Relaxed point defects in Cd2ZnBeTe4 (I-4)

Each is one defect in a periodic cell, named by the atoms that it adds and removes. Nearby atoms may have rearranged, and its site needn't be the most stable one. Unless it was free, the lattice is the bulk crystal's, which may come from another functional.

One Te vacancy (Be6Cd12Te23Zn6, charge +2), relaxed in r2SCAN:
47
Lattice="3.1292 -9.3877 -6.1079 3.1292 9.3877 -6.1079 9.3877 -3.1292 6.1079" pbc="T T T"
Cd 6.245 -3.189 -9.211
Te 4.606 -4.92 -7.695
Te 7.95 -1.402 -7.749
Te 4.576 1.352 -7.746
Zn 5.957 -0.413 -6.496
Zn 6.208 -6.258 -6.091
Cd 9.36 -3.169 -6.054
Cd 3.108 3.112 -6.069
Te 11.246 -1.7 -4.587
Te 4.976 4.585 -4.566
Te 4.903 -7.918 -4.523
Te 7.572 -4.644 -4.496
Te 13.864 -4.644 -4.518
Te 4.918 -1.605 -4.486
Be 6.23 -9.375 -3.097
Cd 3.143 -6.271 -3.093
Be 12.518 -3.177 -3.085
Be 6.261 -3.134 -3.097
Cd 3.073 0.036 -3.064
Cd 9.403 -6.271 -3.048
Cd 9.773 -0.346 -2.694
Be 5.925 3.515 -2.683
Te 11.05 -10.724 -1.59
Te 7.747 -8.123 -1.601
Te 11.024 -4.454 -1.589
Te 4.743 -4.434 -1.625
Te 1.494 -1.806 -1.598
Te 7.699 -1.796 -1.583
Te 4.749 1.793 -1.574
Te 11.043 1.833 -1.581
Te 7.779 4.471 -1.586
Cd 6.653 -5.944 -0.355
Zn 9.452 -9.373 -0.004
Cd 12.506 -6.257 0
Zn 3.16 -3.072 0.004
Zn 9.392 -3.124 0.019
Cd 6.276 0.04 0.039
Zn 9.368 3.102 0.047
Cd 12.511 6.236 -0.009
Te 10.727 -7.74 1.599
Te 4.462 -1.453 1.589
Te 10.693 -1.462 1.601
Te 8.059 1.485 1.621
Te 8.069 -4.736 1.661
Be 9.422 -6.273 3.042
Cd 6.237 -3.06 3.058
Be 9.382 0.009 3.076

One Te vacancy (Be6Cd12Te23Zn6, charge -2), relaxed in r2SCAN:
47
Lattice="3.1292 -9.3877 -6.1079 3.1292 9.3877 -6.1079 9.3877 -3.1292 6.1079" pbc="T T T"
Cd 6.311 -3.233 -9.262
Te 4.522 1.364 -7.881
Te 7.894 -1.418 -7.834
Te 4.628 -4.924 -7.695
Zn 6.51 0.49 -6.353
Cd 9.383 -3.053 -6.093
Cd 3.227 -3.009 -6.056
Zn 12.483 -0.008 -6.135
Cd 3.141 3.035 -6.116
Zn 6.245 -6.253 -6.044
Cd 8.466 1.84 -5.471
Te 5.119 -1.462 -4.622
Te 5.069 4.513 -4.592
Te 4.933 -7.918 -4.477
Te 7.599 -4.591 -4.5
Te 13.878 -4.615 -4.501
Te 11.147 -1.602 -4.495
Cd 3.208 -0.017 -3.15
Cd 9.286 0.487 -3.25
Be 6.326 -9.451 -3.056
Be 12.435 -3.132 -3.133
Cd 3.172 -6.144 -2.999
Be 6.221 -3.049 -3.044
Cd 9.273 -6.295 -2.922
Be 6.058 3.446 -2.715
Te 7.857 -1.719 -1.703
Te 11.038 -10.751 -1.608
Te 11.012 -4.466 -1.596
Te 1.559 -1.769 -1.631
Te 4.795 1.798 -1.554
Te 7.603 -8.061 -1.476
Te 4.954 -4.539 -1.538
Te 11.175 1.858 -1.483
Te 7.814 4.495 -1.545
Zn 3.29 -3.145 -0.126
Zn 9.256 -3.196 0.019
Cd 0.044 -0.008 -0.01
Cd 6.379 -0.047 -0.026
Zn 9.45 3.096 0.054
Te 7.93 -4.975 1.449
Te 10.751 -7.702 1.548
Te 4.534 -1.499 1.555
Te 10.692 -1.525 1.595
Te 8.041 1.51 1.657
Cd 6.375 -3.203 2.923
Be 9.391 -6.19 3.014
Be 9.396 -0.016 3.068

One Te vacancy (Be6Cd12Te23Zn6, charge +1, atomic moments summing to 0.4 μB), loosely relaxed in r2SCAN:
47
Lattice="3.1292 -9.3877 -6.1079 3.1292 9.3877 -6.1079 9.3877 -3.1292 6.1079" pbc="T T T"
Cd 6.255 -3.177 -9.225
Te 4.627 -4.922 -7.691
Te 7.972 -1.424 -7.732
Te 4.619 1.351 -7.706
Zn 6.015 -0.396 -6.421
Zn 6.235 -6.267 -6.08
Cd 3.126 -3.14 -6.079
Zn 12.557 -0.052 -6.101
Cd 3.15 9.354 -6.1
Cd 9.435 -3.153 -6.003
Cd 9.474 2.98 -5.976
Te 4.964 4.554 -4.58
Te 4.917 -7.914 -4.499
Te 7.597 -4.638 -4.491
Te 13.843 -4.615 -4.519
Te 11.19 -1.613 -4.48
Te 4.94 -1.654 -4.445
Cd 9.257 0.336 -3.462
Be 6.261 -9.389 -3.081
Be 12.506 -3.135 -3.054
Cd 3.1 0.033 -3.058
Cd 9.391 -6.267 -3.014
Cd 3.173 -6.225 -3.04
Be 6.319 -3.158 -3.002
Be 5.946 3.493 -2.709
Te 7.822 -1.674 -1.739
Te 11.011 1.806 -1.655
Te 11.071 -10.732 -1.585
Te 7.755 -8.124 -1.577
Te 11.047 -4.465 -1.578
Te 1.53 -1.816 -1.584
Te 4.785 1.784 -1.562
Te 7.778 4.471 -1.588
Te 4.86 -4.543 -1.495
Zn 9.365 -3.078 -0.077
Zn 3.201 -3.12 -0.013
Cd 6.345 -0.038 -0.001
Cd 12.426 -0.017 -0.016
Zn 9.413 3.079 0.008
Te 10.73 -7.753 1.614
Te 8.074 -4.745 1.604
Te 4.484 -1.465 1.582
Te 10.683 -1.488 1.602
Te 8.057 1.49 1.62
Cd 6.275 -3.087 3.048
Be 9.412 -6.248 3.06
Be 9.389 0.009 3.07

One Te vacancy (Be6Cd12Te23Zn6, charge -1, atomic moments summing to 0.5 μB), relaxed in r2SCAN:
47
Lattice="3.1292 -9.3877 -6.1079 3.1292 9.3877 -6.1079 9.3877 -3.1292 6.1079" pbc="T T T"
Cd 6.273 -3.172 -9.233
Te 7.931 -1.393 -7.791
Te 4.63 1.366 -7.765
Te 4.632 -4.917 -7.694
Zn 6.473 0.232 -6.177
Zn 6.253 -6.247 -6.054
Cd 9.414 -3.07 -6.065
Cd 3.204 -3.033 -6.075
Cd 8.555 1.803 -5.555
Te 5.076 -1.506 -4.563
Te 4.997 4.575 -4.599
Te 4.938 -7.905 -4.485
Te 7.603 -4.586 -4.497
Te 13.872 -4.603 -4.527
Te 11.222 -1.606 -4.502
Cd 9.312 0.283 -3.298
Be 6.335 -9.419 -3.068
Be 12.52 -3.116 -3.066
Cd 3.159 0.008 -3.132
Cd 3.192 -6.134 -3.011
Be 6.245 -3.091 -3.016
Cd 9.31 -6.255 -2.939
Be 5.978 3.503 -2.721
Te 7.83 -1.706 -1.693
Te 11.047 -10.744 -1.621
Te 11.039 -4.435 -1.584
Te 1.534 -1.787 -1.638
Te 4.784 1.802 -1.57
Te 11.078 1.835 -1.586
Te 7.792 4.504 -1.586
Te 7.631 -8.036 -1.507
Te 4.958 -4.564 -1.494
Zn 9.386 -9.369 -0.06
Zn 3.274 -3.139 -0.128
Zn 9.279 -3.185 0.021
Cd 0.053 0.004 -0.022
Cd 6.356 -0.019 -0.008
Cd 12.486 -0.048 -0.037
Zn 9.413 3.104 0.024
Te 7.922 -4.962 1.426
Te 4.519 -1.494 1.55
Te 10.751 -7.708 1.558
Te 10.686 -1.498 1.583
Te 8.041 1.527 1.65
Cd 6.374 -3.184 2.91
Be 9.374 -6.186 2.985
Be 9.392 0.002 3.063

One Be vacancy (Be5Cd12Te24Zn6, charge -2), relaxed in r2SCAN:
47
Lattice="3.1292 -9.3877 -6.1079 3.1292 9.3877 -6.1079 9.3877 -3.1292 6.1079" pbc="T T T"
Cd 6.255 -0.003 -12.202
Cd 6.319 -3.181 -9.254
Be 9.394 -0.043 -9.161
Cd 6.241 3.129 -9.094
Te 4.631 -4.928 -7.703
Te 7.931 -1.393 -7.713
Te 4.607 1.316 -7.65
Zn 6.28 -6.365 -6.121
Cd 9.481 -3.19 -6.139
Cd 3.161 -3.125 -6.109
Zn 6.373 -0.016 -6.099
Cd 9.332 3.042 -6.076
Cd 3.155 3.231 -6.092
Zn 6.153 6.248 -6.103
Te 4.9 -7.911 -4.465
Te 7.58 -4.613 -4.533
Te 13.861 -4.612 -4.475
Te 4.926 -1.629 -4.506
Te 11.207 -1.641 -4.497
Te 7.546 1.634 -4.502
Te 4.961 4.6 -4.52
Cd 9.398 -6.253 -3.103
Be 6.251 -3.135 -3.058
Cd 9.34 0.025 -3.149
Be 12.478 3.137 -3.075
Be 12.537 -3.116 -3.035
Cd 3.161 0.058 -2.974
Cd 9.354 6.215 -2.949
Te 11.055 -10.708 -1.605
Te 7.763 -8.059 -1.617
Te 4.773 -4.452 -1.574
Te 11.027 -4.458 -1.591
Te 1.452 -1.773 -1.637
Te 7.726 -1.778 -1.598
Te 4.782 1.831 -1.612
Te 11.002 1.804 -1.624
Te 7.73 4.415 -1.622
Zn 9.399 -9.392 -0.003
Zn 9.362 -3.108 0.002
Cd 6.164 0.034 -0.026
Zn 9.371 3.223 -0.034
Te 10.727 -7.736 1.598
Te 8.025 -4.77 1.571
Te 4.461 -1.521 1.601
Te 10.732 -1.473 1.579
Te 8.066 1.486 1.556
Be 9.401 0.022 3.031

One interstitial Te atom (Be6Cd12Te25Zn6, charge -2), loosely relaxed in r2SCAN:
49
Lattice="3.1292 -9.3877 -6.1079 3.1292 9.3877 -6.1079 9.3877 -3.1292 6.1079" pbc="T T T"
Cd 6.334 -3.131 -9.159
Cd 6.322 2.977 -9.146
Te 7.959 -1.329 -7.781
Te 4.661 -4.919 -7.706
Te 4.669 1.218 -7.689
Zn 6.156 5.925 -6.328
Cd 3.217 -3.185 -6.055
Cd 9.548 -3.011 -6.13
Zn 6.373 0.043 -6.075
Te 10.319 0.812 -6.069
Zn 6.257 -6.208 -6.034
Zn 12.666 -0.151 -5.893
Cd 9.294 3.315 -5.904
Te 4.856 -7.963 -4.661
Te 14.025 -4.688 -4.595
Te 7.616 -4.438 -4.587
Te 4.773 4.528 -4.576
Te 4.968 -1.603 -4.515
Te 7.328 1.818 -4.386
Te 11.451 -1.993 -4.332
Be 6.221 -9.555 -3.423
Cd 9.501 0.057 -3.431
Cd 9.547 -6.024 -3.248
Te 8.273 -8.412 -3.137
Cd 9.306 6.276 -3.111
Be 12.704 -3.428 -2.983
Be 6.351 -3.016 -3.048
Cd 3.17 0.011 -3.043
Be 6.039 3.193 -2.983
Te 11.125 1.767 -1.773
Te 10.991 -10.667 -1.693
Te 4.874 -4.555 -1.735
Te 1.508 -1.845 -1.669
Te 7.768 -1.579 -1.636
Te 7.728 4.445 -1.616
Te 11.099 -4.518 -1.488
Te 4.709 1.81 -1.494
Zn 9.595 3.159 -0.186
Zn 9.345 -3.01 -0.109
Cd 12.451 -0.091 -0.116
Cd 6.171 0.152 0.332
Te 4.306 -1.867 1.295
Te 8.387 1.61 1.469
Te 8.129 -4.655 1.593
Te 10.737 -1.509 1.593
Te 10.876 -7.794 1.656
Be 9.459 -6.257 2.946
Be 9.453 0.062 2.998
Cd 9.345 -3.098 5.907

One interstitial Te atom (Be6Cd12Te25Zn6, charge -1, atomic moments summing to 0.6 μB), loosely relaxed in r2SCAN:
49
Lattice="3.1292 -9.3877 -6.1079 3.1292 9.3877 -6.1079 9.3877 -3.1292 6.1079" pbc="T T T"
Cd 6.342 -3.122 -9.201
Cd 6.339 2.962 -9.098
Te 4.647 -4.915 -7.768
Te 7.969 -1.302 -7.831
Te 4.634 1.218 -7.686
Zn 6.243 6.017 -6.322
Cd 9.518 -3.006 -6.182
Zn 6.221 -6.234 -6.106
Cd 3.226 -3.212 -6.068
Zn 6.364 0.019 -6.121
Te 10.403 0.911 -6.121
Zn 12.724 -0.132 -5.758
Cd 9.304 3.388 -5.832
Te 4.833 -7.946 -4.686
Te 7.585 -4.461 -4.675
Te 13.933 -4.721 -4.577
Te 4.868 4.569 -4.586
Te 4.965 -1.606 -4.535
Te 7.382 1.756 -4.406
Te 11.386 -1.969 -4.338
Be 6.219 -9.501 -3.472
Cd 9.506 0.047 -3.376
Cd 9.486 -5.994 -3.314
Be 6.328 -3.071 -3.109
Cd 3.157 0.012 -3.064
Be 12.638 -3.416 -2.965
Be 6.096 3.175 -2.998
Te 8.195 -8.358 -2.824
Te 4.902 -4.558 -1.719
Te 7.837 -1.715 -1.719
Te 11.104 1.771 -1.731
Te 10.998 -10.645 -1.61
Te 1.516 -1.819 -1.634
Te 7.738 4.456 -1.636
Te 11.07 -4.578 -1.502
Te 4.734 1.794 -1.52
Zn 9.495 3.1 -0.152
Zn 9.394 -3.068 -0.079
Cd 12.49 -0.051 -0.079
Cd 6.305 -0.034 0.014
Te 4.405 -1.729 1.292
Te 8.195 1.523 1.453
Te 10.734 -1.488 1.583
Te 10.913 -7.759 1.733
Te 8.138 -4.618 1.665
Be 9.456 -6.241 3.007
Be 9.399 0.039 3.001
Cd 6.197 -3.047 3.054
Cd 9.301 -3.148 5.955

Te in place of one Be atom (Be5Cd12Te25Zn6, charge +1, atomic moments summing to 0.6 μB), relaxed in r2SCAN:
48
Lattice="3.1292 -9.3877 -6.1079 3.1292 9.3877 -6.1079 9.3877 -3.1292 6.1079" pbc="T T T"
Cd 6.169 -3.079 -9.079
Cd 6.192 3.155 -9.106
Te 7.967 -1.415 -7.747
Te 4.604 1.31 -7.684
Te 4.622 -4.921 -7.644
Zn 6.27 -0.116 -6.232
Cd 3.145 -9.369 -6.086
Cd 3.137 -3.094 -6.075
Cd 9.407 -3.121 -6.039
Zn 6.12 -6.18 -5.907
Te 7.936 1.414 -4.886
Te 4.658 4.944 -4.86
Te 7.602 -4.588 -4.461
Te 13.859 -4.576 -4.489
Te 4.952 -1.596 -4.502
Te 11.247 -1.642 -4.518
Te 4.856 -7.906 -4.396
Te 5.806 2.723 -3.411
Be 6.272 -9.396 -3.053
Cd 9.434 -6.243 -3.059
Be 6.267 -3.091 -3.057
Cd 3.069 -0.036 -3.08
Be 12.519 -3.128 -3.048
Cd 9.455 -0.091 -3.027
Cd 9.434 6.244 -2.98
Te 10.962 1.833 -1.678
Te 11.075 -10.705 -1.58
Te 7.808 -8.078 -1.649
Te 4.776 -4.422 -1.634
Te 11.048 -4.447 -1.582
Te 1.421 -1.781 -1.635
Te 7.758 -1.79 -1.586
Te 7.824 4.506 -1.46
Te 4.492 1.491 -1.138
Cd 6.451 -6.119 -0.174
Zn 3.231 -2.955 -0.133
Cd 12.391 -0.022 -0.143
Zn 9.425 -9.374 -0.01
Zn 9.425 -3.102 0.006
Zn 9.459 3.133 0.049
Cd 6.412 -0.123 0.201
Te 10.721 -7.726 1.592
Te 8.081 -4.723 1.591
Te 10.74 -1.449 1.609
Te 8.137 1.511 1.645
Te 4.48 -1.536 1.668
Be 9.364 -6.267 3.011
Be 9.423 0.011 3.092

Cd in place of one Te atom (Be6Cd13Te23Zn6, charge +2), loosely relaxed in r2SCAN:
48
Lattice="3.1292 -9.3877 -6.1079 3.1292 9.3877 -6.1079 9.3877 -3.1292 6.1079" pbc="T T T"
Cd 6.241 -3.163 -9.2
Te 4.618 -4.925 -7.706
Te 7.966 -1.396 -7.747
Te 4.61 1.356 -7.724
Zn 6.077 -0.309 -6.388
Zn 6.225 -6.245 -6.099
Cd 9.381 -3.157 -6.051
Cd 3.136 -3.126 -6.119
Te 11.239 -1.668 -4.562
Te 4.964 4.578 -4.578
Te 4.929 -7.916 -4.531
Te 7.59 -4.646 -4.498
Te 13.856 -4.621 -4.524
Te 4.942 -1.621 -4.482
Cd 7.441 1.669 -4.447
Be 6.255 -9.381 -3.095
Cd 3.152 -6.261 -3.1
Be 12.523 -3.162 -3.052
Be 6.286 -3.143 -3.073
Cd 3.086 0.017 -3.066
Cd 9.398 -6.269 -3.031
Cd 9.604 -0.174 -2.894
Be 6.006 3.433 -2.77
Te 11.061 -10.728 -1.596
Te 7.753 -8.119 -1.597
Te 4.773 -4.471 -1.599
Te 11.033 -4.457 -1.588
Te 1.496 -1.811 -1.603
Te 7.718 -1.776 -1.603
Te 4.771 1.783 -1.589
Te 11.036 1.825 -1.598
Te 7.777 4.472 -1.592
Cd 6.478 -6.139 -0.179
Zn 9.459 -9.385 -0.012
Zn 3.164 -3.09 -0.014
Zn 9.388 -3.127 -0.008
Cd 0.009 -0.017 -0.013
Cd 6.28 0.024 0.041
Cd 12.471 -0.031 0.011
Zn 9.376 3.105 0.041
Te 10.734 -7.736 1.59
Te 8.056 -4.758 1.626
Te 4.467 -1.472 1.584
Te 10.691 -1.485 1.599
Te 8.06 1.488 1.62
Be 9.414 -6.266 3.035
Cd 6.26 -3.078 3.05
Be 9.386 0.003 3.064

Cd in place of one Te atom (Be6Cd13Te23Zn6, charge -4), relaxed in r2SCAN:
48
Lattice="3.1292 -9.3877 -6.1079 3.1292 9.3877 -6.1079 9.3877 -3.1292 6.1079" pbc="T T T"
Cd 6.206 -3.143 -9.17
Cd 6.182 3.157 -8.972
Te 7.996 -1.429 -7.815
Te 4.518 -4.881 -7.655
Te 4.601 1.21 -7.681
Zn 6.899 0.414 -6.183
Cd 3.214 3.092 -6.111
Cd 3.152 9.358 -6.103
Zn 6.072 -6.231 -5.955
Cd 9.39 -3.121 -6.033
Cd 3.108 -3.04 -5.899
Cd 8.863 2.432 -5.724
Te 5.018 -1.506 -4.579
Te 7.499 -4.562 -4.465
Te 13.835 -4.643 -4.529
Te 11.285 -1.706 -4.544
Te 4.904 4.669 -4.472
Te 4.835 -7.941 -4.388
Cd 7.006 1.469 -3.912
Cd 9.366 0.254 -3.648
Be 6.356 -9.475 -3.1
Cd 9.341 -6.261 -3.071
Be 12.503 -3.156 -3.059
Cd 3.206 0.018 -3.067
Cd 9.409 6.127 -3.145
Be 6.158 -3.032 -2.995
Be 12.474 3.118 -3.03
Be 6.069 3.257 -2.849
Te 11.051 -10.783 -1.65
Te 7.746 -8.072 -1.635
Te 11.003 -4.491 -1.593
Te 1.515 -1.798 -1.612
Te 7.832 -1.795 -1.641
Te 11.081 1.729 -1.576
Te 4.853 -4.514 -1.534
Te 7.718 4.478 -1.521
Te 4.6 1.91 -1.405
Cd 6.337 0.02 -0.159
Zn 9.376 -9.431 -0.077
Zn 9.442 3.072 -0.058
Zn 3.18 -3.184 -0.043
Zn 9.274 -3.193 0.046
Te 8.001 -4.938 1.514
Te 4.552 -1.497 1.502
Te 10.661 -7.808 1.618
Te 10.733 -1.5 1.586
Te 8.075 1.482 1.574
Be 9.41 -0.014 3.036

Cd in place of one Te atom (Be6Cd13Te23Zn6, charge -3, atomic moments summing to 0.5 μB), relaxed in r2SCAN:
48
Lattice="3.1292 -9.3877 -6.1079 3.1292 9.3877 -6.1079 9.3877 -3.1292 6.1079" pbc="T T T"
Cd 6.207 -3.15 -9.181
Cd 6.202 3.194 -9.026
Te 7.949 -1.407 -7.807
Te 4.542 1.283 -7.749
Te 4.535 -4.892 -7.647
Zn 6.756 0.528 -6.354
Cd 3.178 3.077 -6.067
Zn 6.31 6.156 -6.138
Cd 3.162 9.339 -6.108
Cd 9.361 -3.097 -6.047
Cd 3.155 -3.018 -5.953
Zn 6.085 -6.235 -5.942
Cd 9.006 2.219 -5.804
Te 7.517 -4.573 -4.456
Te 13.824 -4.624 -4.52
Te 11.214 -1.664 -4.522
Te 5.049 -1.519 -4.542
Te 4.904 4.622 -4.452
Te 4.835 -7.945 -4.395
Cd 7.004 1.479 -4.009
Cd 9.486 0.443 -3.514
Be 6.332 -9.495 -3.112
Cd 9.364 -6.236 -3.061
Be 12.464 -3.146 -3.088
Cd 3.211 0.001 -3.053
Cd 9.397 6.123 -3.136
Be 6.179 -3.068 -2.961
Be 6.049 3.2 -2.8
Te 7.804 -8.137 -1.683
Te 7.842 -1.739 -1.682
Te 11.054 -10.809 -1.643
Te 11.006 -4.466 -1.576
Te 1.536 -1.818 -1.609
Te 4.879 -4.58 -1.486
Te 11.126 1.807 -1.513
Te 7.695 4.478 -1.517
Te 4.597 1.868 -1.38
Zn 9.412 -9.464 -0.051
Cd 6.32 -0.013 -0.11
Zn 9.248 -3.166 0.03
Zn 9.399 3.102 -0.021
Te 7.959 -4.94 1.491
Te 4.527 -1.531 1.511
Te 10.692 -7.761 1.589
Te 10.712 -1.526 1.61
Te 8.061 1.474 1.592
Be 9.361 -6.234 3.052
Be 9.399 -0.019 3.056

Zn in place of one Te atom (Be6Cd12Te23Zn7, charge +2), loosely relaxed in r2SCAN:
48
Lattice="3.1292 -9.3877 -6.1079 3.1292 9.3877 -6.1079 9.3877 -3.1292 6.1079" pbc="T T T"
Cd 6.224 -3.136 -9.166
Te 4.61 -4.918 -7.702
Te 7.949 -1.364 -7.728
Te 4.595 1.37 -7.731
Zn 6.094 -0.233 -6.349
Zn 6.231 -6.241 -6.107
Cd 9.366 -3.159 -6.066
Cd 3.137 -3.11 -6.111
Zn 7.127 1.944 -4.732
Te 11.237 -1.679 -4.571
Te 4.953 4.616 -4.562
Te 4.924 -7.909 -4.539
Te 7.583 -4.634 -4.501
Te 13.858 -4.622 -4.524
Te 4.943 -1.597 -4.481
Be 6.241 -9.374 -3.095
Cd 3.142 -6.258 -3.114
Be 12.516 -3.166 -3.063
Be 6.276 -3.131 -3.081
Cd 3.082 0.026 -3.06
Cd 9.387 -6.26 -3.028
Be 6.042 3.401 -2.819
Cd 9.703 -0.283 -2.75
Te 11.043 -10.712 -1.591
Te 7.729 -8.104 -1.593
Te 4.746 -4.45 -1.612
Te 11.025 -4.449 -1.581
Te 1.478 -1.797 -1.608
Te 7.705 -1.79 -1.58
Te 4.775 1.791 -1.605
Te 11.035 1.829 -1.585
Te 7.772 4.467 -1.599
Cd 6.45 -6.115 -0.184
Zn 9.434 -9.365 -0.01
Zn 3.147 -3.066 -0.019
Zn 9.38 -3.134 0.019
Cd 6.27 0.038 0.037
Cd 12.482 -0.017 0.032
Zn 9.367 3.107 0.04
Te 10.727 -7.727 1.588
Te 8.036 -4.763 1.637
Te 4.46 -1.46 1.586
Te 10.689 -1.475 1.605
Te 8.051 1.496 1.623
Be 9.405 -6.268 3.037
Cd 6.248 -3.068 3.057
Be 9.377 0.012 3.067
Cd 9.386 -3.133 6.093

Zn in place of one Te atom (Be6Cd12Te23Zn7, charge -2), relaxed in r2SCAN:
48
Lattice="3.1292 -9.3877 -6.1079 3.1292 9.3877 -6.1079 9.3877 -3.1292 6.1079" pbc="T T T"
Cd 6.253 -3.152 -9.213
Te 7.917 -1.361 -7.792
Te 4.547 1.346 -7.81
Te 4.586 -4.897 -7.677
Zn 6.605 0.489 -6.311
Zn 6.321 6.122 -6.157
Cd 9.392 -3.058 -6.075
Cd 3.168 3.08 -6.085
Zn 6.161 -6.234 -5.991
Cd 3.21 -3.002 -6.04
Cd 9.131 2.121 -5.824
Te 7.57 -4.578 -4.481
Te 13.843 -4.585 -4.516
Te 11.15 -1.558 -4.488
Te 5.093 -1.53 -4.539
Te 4.954 4.56 -4.463
Te 4.884 -7.934 -4.447
Zn 7.011 1.673 -4.262
Cd 9.392 0.641 -3.397
Be 6.323 -9.487 -3.125
Cd 9.405 -6.222 -3.068
Be 12.453 -3.088 -3.121
Cd 3.224 -0.006 -3.075
Cd 9.418 6.123 -3.128
Cd 3.119 -6.172 -2.996
Be 6.24 -3.1 -2.967
Be 6.147 3.078 -2.82
Te 7.833 -8.147 -1.713
Te 7.854 -1.655 -1.749
Te 11.07 -10.812 -1.64
Te 11.029 -4.433 -1.592
Te 1.57 -1.826 -1.633
Te 4.924 -4.639 -1.463
Te 11.151 1.87 -1.507
Te 7.71 4.473 -1.528
Te 4.655 1.812 -1.416
Cd 6.32 -0.042 -0.056
Zn 9.431 -9.463 -0.044
Zn 9.271 -3.116 -0.027
Cd 0.068 -0.055 -0.023
Zn 9.412 3.152 0.001
Te 7.966 -4.918 1.443
Te 10.739 -7.714 1.541
Te 4.512 -1.565 1.52
Te 10.717 -1.528 1.6
Te 8.082 1.482 1.59
Be 9.393 -6.203 3.011
Be 9.406 -0.019 3.055

Zn in place of one Te atom (Be6Cd12Te23Zn7, charge -4), loosely relaxed in r2SCAN:
48
Lattice="3.1292 -9.3877 -6.1079 3.1292 9.3877 -6.1079 9.3877 -3.1292 6.1079" pbc="T T T"
Cd 6.239 -3.079 -9.178
Cd 6.209 3.136 -9.001
Te 7.98 -1.362 -7.764
Te 4.586 -4.898 -7.692
Te 4.627 1.218 -7.689
Zn 12.5 -0.052 -6.163
Cd 3.234 3.135 -6.168
Cd 9.432 -3.087 -6.058
Zn 6.182 -6.265 -6.029
Cd 3.139 -3.082 -5.979
Zn 6.856 0.36 -5.982
Cd 8.934 2.512 -5.731
Te 13.842 -4.603 -4.552
Te 5.013 -1.574 -4.598
Te 7.555 -4.583 -4.498
Te 11.221 -1.625 -4.492
Te 4.907 4.701 -4.491
Te 4.89 -7.923 -4.437
Zn 7.083 1.751 -4.129
Cd 9.07 0.257 -3.63
Be 6.357 -9.457 -3.091
Cd 9.38 -6.267 -3.077
Be 12.51 -3.1 -3.089
Cd 3.242 0.011 -3.114
Be 6.173 -3.082 -3.023
Be 12.501 3.117 -3.046
Be 6.158 3.254 -2.937
Te 11.068 -10.763 -1.649
Te 7.768 -8.062 -1.636
Te 4.859 -4.523 -1.558
Te 11.042 -4.483 -1.612
Te 1.544 -1.79 -1.64
Te 7.815 -1.834 -1.638
Te 11.059 1.729 -1.637
Te 4.702 1.872 -1.5
Te 7.741 4.498 -1.541
Zn 3.194 -3.18 -0.061
Cd 6.354 -0.002 -0.143
Zn 9.471 3.091 -0.082
Zn 9.333 -3.175 0.037
Cd 0.057 -0.024 -0.02
Te 8.055 -4.906 1.507
Te 4.554 -1.497 1.511
Te 10.703 -7.799 1.593
Te 10.774 -1.481 1.564
Te 8.103 1.487 1.554
Cd 6.312 -3.25 2.96
Be 9.434 -0.011 3.018

Zn in place of one Te atom (Be6Cd12Te23Zn7, charge -3, atomic moments summing to 0.5 μB), relaxed in r2SCAN:
48
Lattice="3.1292 -9.3877 -6.1079 3.1292 9.3877 -6.1079 9.3877 -3.1292 6.1079" pbc="T T T"
Cd 6.252 -3.116 -9.201
Cd 6.24 3.187 -9.06
Te 7.938 -1.354 -7.777
Te 4.578 1.293 -7.764
Te 4.584 -4.892 -7.686
Zn 12.536 -0.07 -6.155
Zn 6.675 0.465 -6.181
Cd 9.405 -3.069 -6.077
Cd 3.2 3.102 -6.111
Zn 6.173 -6.25 -6.025
Cd 3.178 -3.044 -6.005
Cd 9.022 2.268 -5.797
Te 5.05 -1.553 -4.566
Te 7.56 -4.582 -4.495
Te 13.844 -4.593 -4.534
Te 11.179 -1.593 -4.491
Te 4.926 4.63 -4.474
Te 4.89 -7.926 -4.447
Zn 7.066 1.669 -4.178
Cd 9.281 0.487 -3.465
Be 6.336 -9.473 -3.107
Cd 9.39 -6.236 -3.069
Be 12.475 -3.1 -3.112
Cd 3.233 0.001 -3.088
Cd 9.43 6.127 -3.135
Be 6.206 -3.089 -2.997
Be 6.156 3.157 -2.898
Te 7.807 -8.113 -1.675
Te 7.843 -1.742 -1.699
Te 11.072 -10.788 -1.644
Te 11.039 -4.459 -1.595
Te 1.56 -1.813 -1.633
Te 11.119 1.808 -1.556
Te 4.902 -4.576 -1.506
Te 4.686 1.841 -1.463
Te 7.72 4.481 -1.54
Cd 6.338 -0.024 -0.095
Zn 3.197 -3.227 -0.047
Zn 9.29 -3.147 0.003
Cd 0.063 -0.038 -0.022
Zn 9.435 3.127 -0.036
Te 8.002 -4.919 1.47
Te 4.533 -1.531 1.52
Te 10.722 -7.752 1.566
Te 10.741 -1.51 1.587
Te 8.09 1.488 1.578
Be 9.383 -6.231 3.034
Be 9.422 -0.012 3.04

Be in place of one Te atom (Be7Cd12Te23Zn6, charge -2), relaxed in r2SCAN:
48
Lattice="3.1292 -9.3877 -6.1079 3.1292 9.3877 -6.1079 9.3877 -3.1292 6.1079" pbc="T T T"
Cd 6.436 -3.223 -9.104
Be 9.426 -0.067 -9.124
Cd 6.257 3.144 -9.099
Te 4.595 1.237 -7.816
Te 4.67 -4.977 -7.725
Te 7.887 -1.306 -7.657
Cd 3.162 -3.128 -6.117
Zn 12.486 -0.107 -6.096
Zn 6.247 -6.29 -6.019
Cd 9.429 -3.002 -6.012
Zn 6.366 0.389 -5.86
Cd 9.089 2.791 -5.823
Be 6.965 2.226 -4.791
Te 4.982 -1.653 -4.585
Te 5.27 4.185 -4.637
Te 4.925 -7.947 -4.46
Te 13.959 -4.708 -4.492
Te 7.623 -4.618 -4.511
Te 11.148 -1.563 -4.404
Be 12.497 -3.145 -3.179
Cd 8.466 1.421 -3.171
Be 6.295 -3.089 -3.063
Cd 3.204 -0.084 -3.074
Cd 9.46 6.113 -3.08
Cd 9.374 -6.32 -3.038
Be 6.402 2.88 -2.722
Te 7.867 -1.641 -1.815
Te 11.052 -4.491 -1.653
Te 10.983 1.76 -1.722
Te 11.07 -10.782 -1.604
Te 7.736 -8.082 -1.559
Te 4.928 -4.52 -1.626
Te 1.531 -1.892 -1.584
Te 4.731 1.7 -1.436
Te 7.75 4.496 -1.442
Zn 3.263 -3.255 -0.054
Zn 9.353 -3.069 -0.134
Cd 12.502 -0.106 -0.149
Cd 6.333 -0.174 0.005
Cd 0.059 -0.054 -0.009
Zn 9.485 3.101 0.008
Te 8.108 -4.798 1.457
Te 10.742 -7.776 1.551
Te 4.484 -1.59 1.631
Te 10.767 -1.541 1.576
Te 8.093 1.437 1.589
Be 9.394 -6.252 2.989
Be 9.427 -0.06 3.03
